Relaxed crystal structures

Ba3Ir2Ga (P21/c), relaxed in r2SCAN:
{"group": "P2_1/c", "cell": {"a": 6.54, "b": 12.257, "c": 10.213, "beta": 108.93}, "sites": [["Ba", "4e", 0.1758, 0.2284, 0.3426], ["Ba", "4e", 0.2162, 0.5885, 0.9643], ["Ba", "4e", 0.2898, 0.5422, 0.5873], ["Ir", "4e", 0.2357, 0.5194, 0.2591], ["Ir", "4e", 0.3706, 0.1432, 0.6585], ["Ga", "4e", 0.4047, 0.6963, 0.3155]]}

W2Ir3B5 (P-6m2), relaxed in r2SCAN:
{"group": "P-6m2", "cell": {"a": 2.953, "c": 14.408}, "sites": [["Ir", "1a", 0, 0, 0], ["W", "2g", 0, 0, 0.2019], ["Ir", "2g", 0, 0, 0.404], ["B", "2h", "1/3", "2/3", 0.0958], ["B", "2h", "1/3", "2/3", 0.3084], ["B", "1d", "1/3", "2/3", 0.5]]}

Ba3Ir2Ga (P4/mmm), relaxed in r2SCAN:
{"group": "P4/mmm", "cell": {"a": 4.46, "c": 10.364}, "sites": [["Ba", "1a", 0, 0, 0], ["Ba", "2h", 0.5, 0.5, 0.2988], ["Ir", "2g", 0, 0, 0.2703], ["Ga", "1b", 0, 0, 0.5]]}
